Relaxed surfaces of ZnRu3 (P21/m)

Miller indices refer to the conventional cell with roughly a = 4.7 Å, b = 2.7 Å, c = 8.6 Å, beta = 90.0°. A slab's termination, or an adsorbate's site, needn't be the most stable one. Unless it was free, the lattice is the bulk crystal's, which may come from another functional.

A (001) slab (12 Ru and 4 Zn atoms), relaxed in r2SCAN:
16
Lattice="2.7218 0 0 0 4.6267 0 0 0 29.4804" pbc="T T F"
Zn 0.68 0.358 7.101
Ru 2.041 2.676 7.333
Ru 0.68 1.869 9.385
Ru 2.041 4.242 9.386
Ru 0.68 0.349 11.457
Ru 2.041 2.672 11.485
Ru 0.68 1.935 13.662
Zn 2.041 4.262 13.655
Zn 0.68 0.365 15.826
Ru 2.041 2.692 15.818
Ru 0.68 1.955 17.995
Ru 2.041 4.278 18.023
Ru 0.68 0.384 20.094
Ru 2.041 2.757 20.096
Ru 0.68 1.951 22.147
Zn 2.041 4.268 22.379
